Relaxed surfaces of Sr3Nb4O12 (Im-3)

Miller indices refer to the conventional cell with roughly a = 8.1 Å. A slab's termination, or an adsorbate's site, needn't be the most stable one. Unless it was free, the lattice is the bulk crystal's, which may come from another functional.

A (100) slab (8 Nb, 24 O and 6 Sr atoms), relaxed in RPBE with the first 19 atoms held:
38
Lattice="8.1028 0 0 0 8.1028 0 0 0 21.5639" pbc="T T F"
O 2.121 2.196 6.549
O 5.982 2.196 6.549
O 2.121 5.907 6.549
O 5.982 5.907 6.549
Sr 4.051 0 6.639
Sr 0 4.051 6.619
Sr 4.051 4.051 6.732
O 4.051 2.022 8.389
O 4.051 6.081 8.389
O 2.113 0 8.48
O 5.99 0 8.48
Nb 2.026 2.026 8.476
Nb 6.077 2.026 8.476
O 1.939 4.051 8.472
O 6.164 4.051 8.472
Nb 2.026 6.077 8.476
Nb 6.077 6.077 8.476
O 0 2.03 8.563
O 0 6.073 8.563
O 2.029 1.967 10.594
O 6.064 1.97 10.593
Sr 8.098 4.055 10.649
O 2.027 6.143 10.595
O 6.066 6.142 10.594
Sr 4.048 0.003 10.68
Sr 8.098 0.005 10.708
O 8.091 2.036 12.541
Nb 2.048 2.063 12.502
Nb 6.033 2.062 12.501
Nb 2.047 6.06 12.503
Nb 6.033 6.058 12.502
O 8.091 6.09 12.545
O 2.003 0.01 12.603
O 6.072 0.011 12.598
O 1.964 4.062 12.65
O 4.04 1.988 12.681
O 6.115 4.062 12.654
O 4.039 6.136 12.677

A (100) slab with OH added as an adsorbate (1 H, 8 Nb, 25 O and 6 Sr atoms), relaxed in RPBE with the first 19 atoms held:
40
Lattice="8.1028 0 0 0 8.1028 0 0 0 21.5639" pbc="T T F"
O 2.121 2.196 6.549
O 5.982 2.196 6.549
O 2.121 5.907 6.549
O 5.982 5.907 6.549
Sr 4.051 0 6.639
Sr 0 4.051 6.619
Sr 4.051 4.051 6.732
O 4.051 2.022 8.389
O 4.051 6.081 8.389
O 2.113 0 8.48
O 5.99 0 8.48
Nb 2.026 2.026 8.476
Nb 6.077 2.026 8.476
O 1.939 4.051 8.472
O 6.164 4.051 8.472
Nb 2.026 6.077 8.476
Nb 6.077 6.077 8.476
O 0 2.03 8.563
O 0 6.073 8.563
O 2.046 1.979 10.58
O 6.059 1.967 10.574
O 6.039 6.123 10.571
O 1.996 6.188 10.641
Sr 0.07 4.072 10.661
Sr 0.051 8.041 10.724
Sr 4.011 8.01 10.703
O 0.005 2.024 12.498
Nb 2.073 2.004 12.471
Nb 6.048 2.044 12.461
Nb 6.066 6.029 12.46
O 8.047 6.036 12.489
O 2.03 0.059 12.601
O 6.117 4.029 12.609
O 6.089 8.086 12.556
O 4.065 1.967 12.651
O 2.001 4.03 12.671
Nb 2.092 5.969 12.718
O 4.072 6.094 12.662
O 1.889 6.195 14.641
H 1.727 7.042 15.079

A (100) slab with OH added as an adsorbate (1 H, 8 Nb, 25 O and 6 Sr atoms), relaxed in RPBE with the first 19 atoms held:
40
Lattice="8.1028 0 0 0 8.1028 0 0 0 21.5639" pbc="T T F"
O 2.015 0 6.533
O 6.088 0 6.533
O 4.051 1.977 6.483
O 1.977 4.051 6.522
O 6.126 4.051 6.522
O 4.051 6.125 6.483
O 0 2.023 6.604
Nb 2.054 2.045 6.638
Nb 6.049 2.045 6.638
O 0 6.08 6.604
Nb 2.054 6.058 6.638
Nb 6.049 6.058 6.638
Sr 0 0 8.563
Sr 4.051 0 8.563
O 2.022 1.939 8.563
O 6.081 1.939 8.563
Sr 0 4.051 8.563
O 2.022 6.164 8.563
O 6.081 6.164 8.563
O 8.1 1.924 10.428
O 1.847 4.065 10.46
O 6.258 4.062 10.463
O 0.001 6.122 10.648
O 4.052 6.059 10.55
O 2.178 0.006 10.71
O 5.924 0.005 10.702
Nb 6.04 6.028 10.744
Nb 1.989 2.035 10.769
Nb 6.111 2.035 10.753
Nb 2.069 6.031 10.762
O 4.046 2.088 10.883
Sr 8.09 4.153 12.538
O 1.8 2.399 12.569
O 6.266 2.378 12.566
O 2.218 5.793 12.621
O 5.888 5.803 12.612
Sr 4.115 8 12.706
Sr 4.056 3.663 12.936
O 4.03 1.639 14.404
H 3.26 1.592 14.992

A (100) slab with SrO4 beyond the crystal's formula (12 Nb, 40 O and 10 Sr atoms), relaxed in r2SCAN:
62
Lattice="7.9941 0 0 0 7.9941 0 0 0 27.3911" pbc="T T F"
O 2.423 2.012 7.814
O 5.571 2.012 7.814
Sr 3.997 3.997 7.837
O 2.423 5.982 7.814
O 5.571 5.982 7.814
Sr 3.997 0 7.855
Nb 1.994 2.016 9.589
Nb 6 2.016 9.589
Nb 1.994 5.979 9.589
Nb 6 5.979 9.589
O 0 2.049 9.7
O 0 5.945 9.7
O 1.985 0 9.752
O 6.009 0 9.752
O 2.071 3.997 9.768
O 5.923 3.997 9.768
O 3.997 1.851 9.956
O 3.997 6.143 9.956
Sr 0 0 11.616
Sr 0 3.997 11.627
Sr 3.997 0 11.691
O 1.812 1.897 11.753
O 6.182 1.897 11.753
O 1.812 6.097 11.753
O 6.182 6.097 11.753
O 3.997 2.12 13.593
O 3.997 5.874 13.593
O 2.238 0 13.716
O 5.756 0 13.716
Nb 1.999 1.999 13.696
Nb 5.996 1.999 13.696
O 1.759 3.997 13.676
O 6.235 3.997 13.676
Nb 1.999 5.996 13.696
Nb 5.996 5.996 13.696
O 0 1.877 13.798
O 0 6.117 13.798
O 2.185 2.1 15.638
O 5.809 2.1 15.638
O 2.185 5.894 15.638
O 5.809 5.894 15.638
Sr 0 3.997 15.7
Sr 3.997 0 15.764
Sr 3.997 3.997 15.775
O 0 2.146 17.435
O 0 5.848 17.435
O 1.926 0 17.623
O 6.068 0 17.623
O 2.012 3.997 17.639
O 5.982 3.997 17.639
O 3.997 1.948 17.692
O 3.997 6.046 17.692
Nb 2.003 1.981 17.802
Nb 5.991 1.981 17.802
Nb 2.003 6.013 17.802
Nb 5.991 6.013 17.802
Sr 0 3.997 19.536
Sr 0 0 19.554
O 1.574 1.985 19.577
O 6.42 1.985 19.577
O 1.574 6.009 19.577
O 6.42 6.009 19.577

A (100) slab with Nb2Sr6O14 beyond the crystal's formula (18 Nb, 62 O and 18 Sr atoms), relaxed in r2SCAN:
98
Lattice="11.3053 0 0 0 11.3053 0 0 0 31.3881" pbc="T T F"
O 0.88 0.005 9.421
O 3.467 1.632 9.495
O 3.445 9.649 9.493
Nb 2.667 11.298 9.719
Sr 3.19 2.875 11.495
Sr 3.172 8.381 11.474
Sr 11.249 0.004 11.609
O 2.549 0.005 11.662
O 3.223 5.65 11.725
O 10.985 2.523 11.821
Sr 8.462 2.891 11.828
O 5.784 3.158 11.811
O 8.204 5.624 11.845
O 5.773 8.147 11.805
O 10.993 8.791 11.819
O 8.752 11.302 11.815
Sr 8.468 8.455 11.863
Sr 5.721 5.654 12.052
O 4.254 1.412 13.53
O 1.509 7.18 13.525
O 4.141 9.796 13.529
Nb 8.541 0.004 13.649
Nb 0.013 2.81 13.624
O 1.395 4.247 13.55
Nb 2.811 5.656 13.572
Nb 0.019 8.498 13.622
Nb 2.807 0.002 13.694
O 1.5 1.495 13.713
O 7.172 1.502 13.697
Nb 5.669 2.816 13.673
O 9.794 4.149 13.71
Nb 8.504 5.654 13.712
O 9.915 7.033 13.691
Nb 5.658 8.506 13.661
O 1.381 9.936 13.743
O 7.043 9.93 13.677
O 4.172 4.155 13.784
O 4.26 7.067 13.806
O 7.077 4.246 13.909
O 7.189 7.172 13.867
O 9.737 9.785 13.928
O 9.875 1.384 13.955
O 3.099 0.003 15.57
Sr 2.803 2.879 15.644
O 2.575 5.658 15.609
Sr 5.653 0 15.694
O 5.65 2.563 15.698
Sr 8.498 2.874 15.732
O 11.302 3.062 15.699
Sr 0 5.653 15.694
O 0.004 8.243 15.689
Sr 2.807 8.431 15.656
Sr 8.502 8.426 15.745
O 5.655 8.743 15.69
O 8.731 5.648 15.78
O 8.206 11.303 15.818
O 1.43 9.922 17.434
O 1.569 1.52 17.46
O 4.116 4.133 17.521
O 4.228 7.059 17.479
O 9.924 1.369 17.646
O 7.045 4.238 17.582
O 7.133 7.15 17.605
O 4.262 1.375 17.711
Nb 5.647 2.8 17.727
O 1.391 4.273 17.697
Nb 2.801 5.651 17.676
O 1.512 7.156 17.678
Nb 5.637 8.49 17.715
O 4.133 9.804 17.691
O 9.805 9.81 17.675
Nb 2.765 11.302 17.74
Nb 8.498 11.303 17.694
Nb 11.286 2.807 17.766
Nb 8.494 5.649 17.816
O 9.911 7.059 17.838
Nb 11.292 8.495 17.764
O 7.165 1.51 17.859
O 9.796 4.126 17.864
O 7.052 9.894 17.858
Sr 5.584 5.652 19.336
Sr 2.837 2.851 19.525
O 3.102 5.681 19.543
O 2.553 0.003 19.574
O 0.312 2.515 19.57
O 5.533 3.159 19.583
O 5.522 8.147 19.577
Sr 2.844 8.414 19.561
O 0.32 8.782 19.567
O 8.082 5.655 19.663
O 8.756 11.301 19.726
Sr 0.056 11.301 19.779
Sr 8.134 2.925 19.914
Sr 8.116 8.43 19.893
Nb 8.638 0.007 21.669
O 7.86 1.656 21.895
O 7.839 9.673 21.893
O 10.426 11.301 21.967

A (100) slab with Nb8Sr2O24 beyond the crystal's formula (24 Nb, 72 O and 14 Sr atoms), relaxed in r2SCAN:
110
Lattice="7.9941 0 0 0 15.9881 0 0 0 27.3911" pbc="T T F"
Sr 0 12.05 7.461
O 1.819 10.307 7.635
O 6.175 10.307 7.635
O 1.799 13.748 7.704
O 6.195 13.748 7.704
Nb 1.977 10.033 9.355
Nb 6.018 10.033 9.355
Nb 1.985 14.033 9.427
Nb 6.009 14.033 9.427
O 0 2.113 9.523
O 2.083 7.955 9.501
O 5.911 7.955 9.501
O 2.058 0.089 9.559
O 5.936 0.089 9.559
O 0 5.964 9.557
O 3.997 2.077 9.715
O 0 10.128 9.72
O 3.997 14.026 9.711
Nb 1.961 1.972 9.817
Nb 6.033 1.972 9.817
O 2.002 4.051 9.759
O 5.993 4.051 9.759
Nb 1.943 6.078 9.827
Nb 6.051 6.078 9.827
O 3.997 10.025 9.754
O 0 13.919 9.789
O 3.997 5.995 9.917
O 1.984 11.992 9.891
O 6.01 11.992 9.891
Sr 3.997 8.13 11.452
Sr 0 12.131 11.526
Sr 3.997 12.083 11.456
O 1.958 2 11.63
O 6.036 2 11.63
Sr 3.997 3.977 11.628
Sr 3.997 15.827 11.61
Sr 0 3.984 11.721
O 1.841 6.124 11.684
O 6.153 6.124 11.684
O 2.036 9.827 11.737
O 5.958 9.827 11.737
O 2.153 14.033 11.758
O 5.841 14.033 11.758
O 2.076 4.031 13.426
O 5.918 4.031 13.426
O 3.997 1.89 13.509
O 3.997 6.162 13.49
Nb 1.99 9.997 13.547
Nb 6.004 9.997 13.547
O 2.072 11.932 13.563
O 5.922 11.932 13.563
O 0 13.796 13.618
O 0 2.217 13.697
Nb 1.999 5.996 13.696
Nb 5.996 5.996 13.696
O 3.997 9.774 13.694
Nb 1.999 13.99 13.696
Nb 5.996 13.99 13.696
O 1.925 0.059 13.828
O 6.069 0.059 13.828
Nb 2.007 1.994 13.844
Nb 5.987 1.994 13.844
O 3.997 14.183 13.773
O 0 5.829 13.901
O 0 10.101 13.882
O 1.921 7.96 13.965
O 6.073 7.96 13.965
O 1.844 13.946 15.633
O 6.15 13.946 15.633
O 1.961 2.164 15.654
O 6.033 2.164 15.654
O 2.156 5.867 15.707
O 5.838 5.867 15.707
Sr 3.997 8.007 15.67
Sr 0 8.014 15.763
O 2.039 9.991 15.761
O 5.955 9.991 15.761
Sr 0 12.153 15.781
Sr 0 3.861 15.94
Sr 3.997 15.849 15.865
Sr 0 15.896 15.936
O 2.013 -0.001 17.5
O 5.981 -0.001 17.5
O 0 5.996 17.474
O 0 1.967 17.637
Nb 2.054 5.913 17.564
Nb 5.94 5.913 17.564
O 1.995 7.941 17.632
O 5.999 7.941 17.632
Nb 2.036 10.019 17.574
Nb 5.958 10.019 17.574
O 3.997 14.06 17.602
O 3.997 1.863 17.671
O 0 9.914 17.676
O 0 13.953 17.68
O 3.997 6.027 17.834
O 1.939 11.902 17.832
O 6.055 11.902 17.832
O 1.914 4.036 17.89
O 6.08 4.036 17.89
O 3.997 9.878 17.868
Nb 2.02 1.958 18.036
Nb 5.974 1.958 18.036
Nb 2.012 13.946 17.965
Nb 5.982 13.946 17.965
O 2.198 14.231 19.688
O 5.796 14.231 19.688
O 2.178 1.685 19.756
O 5.816 1.685 19.756
Sr 3.997 15.929 19.93
